Relaxed surfaces of Mg2Pd9AgCr8Ir4 (P4/mmm)

Miller indices refer to the conventional cell with roughly a = 3.9 Å, c = 22.8 Å. A slab's termination, or an adsorbate's site, needn't be the most stable one. Unless it was free, the lattice is the bulk crystal's, which may come from another functional.

A (001) slab (1 Ag, 8 Cr, 4 Ir, 2 Mg and 9 Pd atoms), relaxed in RPBE with the first 16 atoms held:
24
Lattice="3.9333 0 0 0 3.9333 0 0 0 35.5107" pbc="T T F"
Ir 1.967 0 10.897
Ir 0 1.967 10.897
Cr 0 0 12.731
Cr 1.967 1.967 12.702
Pd 1.967 0 14.588
Pd 0 1.967 14.588
Mg 0 0 16.696
Pd 1.967 1.967 16.696
Pd 1.967 0 18.805
Pd 0 1.967 18.805
Cr 0 0 20.661
Cr 1.967 1.967 20.69
Ir 1.967 0 22.495
Ir 0 1.967 22.495
Cr 0 0 24.318
Cr 1.967 1.967 24.312
Pd 1.967 0 7.24
Pd 0 1.967 7.24
Cr 0 0 9.075
Cr 1.967 1.967 9.074
Pd 1.967 0 26.193
Pd 0 1.967 26.193
Mg 0 0 28.183
Ag 1.967 1.967 28.333

A (001) slab (2 Ag, 16 Cr, 8 Ir, 4 Mg and 18 Pd atoms, net moment 0.1 μB), relaxed in RPBE with the first 40 atoms held:
48
Lattice="3.9333 3.9333 0 -3.9333 3.9333 0 0 0 35.5107" pbc="T T F"
Pd 0 1.967 5.99
Pd -1.967 3.933 5.99
Pd 1.967 3.933 5.99
Pd 0 5.9 5.99
Cr 0 0 7.825
Cr -1.967 1.967 7.824
Cr 1.967 1.967 7.824
Cr 0 3.933 7.825
Ir 0 1.967 9.647
Ir -1.967 3.933 9.647
Ir 1.967 3.933 9.647
Ir 0 5.9 9.647
Cr 0 0 11.481
Cr -1.967 1.967 11.452
Cr 1.967 1.967 11.452
Cr 0 3.933 11.481
Pd 0 1.967 13.338
Pd -1.967 3.933 13.338
Pd 1.967 3.933 13.338
Pd 0 5.9 13.338
Mg 0 0 15.446
Pd -1.967 1.967 15.446
Pd 1.967 1.967 15.446
Mg 0 3.933 15.446
Pd 0 1.967 17.555
Pd -1.967 3.933 17.555
Pd 1.967 3.933 17.555
Pd 0 5.9 17.555
Cr 0 0 19.411
Cr -1.967 1.967 19.44
Cr 1.967 1.967 19.44
Cr 0 3.933 19.411
Ir 0 1.967 21.245
Ir -1.967 3.933 21.245
Ir 1.967 3.933 21.245
Ir 0 5.9 21.245
Cr 0 0 23.068
Cr -1.967 1.967 23.062
Cr 1.967 1.967 23.062
Cr 0 3.933 23.068
Pd 0 1.967 24.944
Pd -1.967 3.933 24.945
Pd 1.967 3.933 24.943
Pd 0 5.9 24.944
Mg -3.926 3.933 26.928
Mg -0.007 3.933 26.928
Ag 1.967 1.971 27.085
Ag 1.967 5.896 27.085

A (001) slab with CO added as an adsorbate (2 Ag, 1 C, 16 Cr, 8 Ir, 4 Mg, 1 O and 18 Pd atoms, net moment 0.1 μB), relaxed in RPBE with the first 40 atoms held:
50
Lattice="3.9333 3.9333 0 -3.9333 3.9333 0 0 0 35.5107" pbc="T T F"
Ag -1.967 1.967 5.928
Ag 1.967 1.967 5.928
Mg 0 0 6.077
Mg 0 3.933 6.077
Pd 0 1.967 8.068
Pd -1.967 3.933 8.068
Pd 1.967 3.933 8.068
Pd 0 5.9 8.068
Cr 0 0 9.943
Cr -1.967 1.967 9.949
Cr 1.967 1.967 9.949
Cr 0 3.933 9.943
Ir 0 1.967 11.766
Ir -1.967 3.933 11.766
Ir 1.967 3.933 11.766
Ir 0 5.9 11.766
Cr 0 0 13.6
Cr -1.967 1.967 13.571
Cr 1.967 1.967 13.571
Cr 0 3.933 13.6
Pd 0 1.967 15.456
Pd -1.967 3.933 15.456
Pd 1.967 3.933 15.456
Pd 0 5.9 15.456
Mg 0 0 17.565
Pd -1.967 1.967 17.565
Pd 1.967 1.967 17.565
Mg 0 3.933 17.565
Pd 0 1.967 19.673
Pd -1.967 3.933 19.673
Pd 1.967 3.933 19.673
Pd 0 5.9 19.673
Cr 0 0 21.529
Cr 0 3.933 21.529
Cr -1.967 1.967 21.559
Cr 1.967 1.967 21.559
Ir 0 1.967 23.363
Ir -1.967 3.933 23.363
Ir 1.967 3.933 23.363
Ir 0 5.9 23.363
Cr 0 0 25.191
Cr -1.969 1.969 25.188
Cr -0.006 3.939 25.184
Cr -1.96 5.893 25.184
Pd -1.973 3.927 27.004
Pd 0.007 5.906 27.003
Pd 0.013 1.98 27.127
Pd 1.955 3.922 27.127
C 1.004 2.933 28.671
O 1.023 2.914 29.84

A (001) slab with CO added as an adsorbate (2 Ag, 1 C, 16 Cr, 8 Ir, 4 Mg, 1 O and 18 Pd atoms, net moment 0.1 μB), relaxed in RPBE with the first 40 atoms held:
50
Lattice="3.9333 3.9333 0 -3.9333 3.9333 0 0 0 35.5107" pbc="T T F"
Ag -1.967 1.967 5.928
Ag 1.967 1.967 5.928
Mg 0 0 6.077
Mg 0 3.933 6.077
Pd 0 1.967 8.068
Pd -1.967 3.933 8.068
Pd 1.967 3.933 8.068
Pd 0 5.9 8.068
Cr 0 0 9.943
Cr -1.967 1.967 9.949
Cr 1.967 1.967 9.949
Cr 0 3.933 9.943
Ir 0 1.967 11.766
Ir -1.967 3.933 11.766
Ir 1.967 3.933 11.766
Ir 0 5.9 11.766
Cr 0 0 13.6
Cr -1.967 1.967 13.571
Cr 1.967 1.967 13.571
Cr 0 3.933 13.6
Pd 0 1.967 15.456
Pd -1.967 3.933 15.456
Pd 1.967 3.933 15.456
Pd 0 5.9 15.456
Mg 0 0 17.565
Pd -1.967 1.967 17.565
Pd 1.967 1.967 17.565
Mg 0 3.933 17.565
Pd 0 1.967 19.673
Pd -1.967 3.933 19.673
Pd 1.967 3.933 19.673
Pd 0 5.9 19.673
Cr 0 0 21.529
Cr 0 3.933 21.529
Cr -1.967 1.967 21.559
Cr 1.967 1.967 21.559
Ir 0 1.967 23.363
Ir -1.967 3.933 23.363
Ir 1.967 3.933 23.363
Ir 0 5.9 23.363
Cr 0 0 25.192
Cr -1.967 1.967 25.196
Cr 1.966 1.967 25.196
Cr -0.001 3.934 25.167
Pd -0.001 1.97 27.085
Pd -1.965 3.934 27.085
Pd 1.963 3.934 27.085
Pd -0.001 5.898 27.085
C 0 0.001 28.133
O -0.001 0.001 29.333
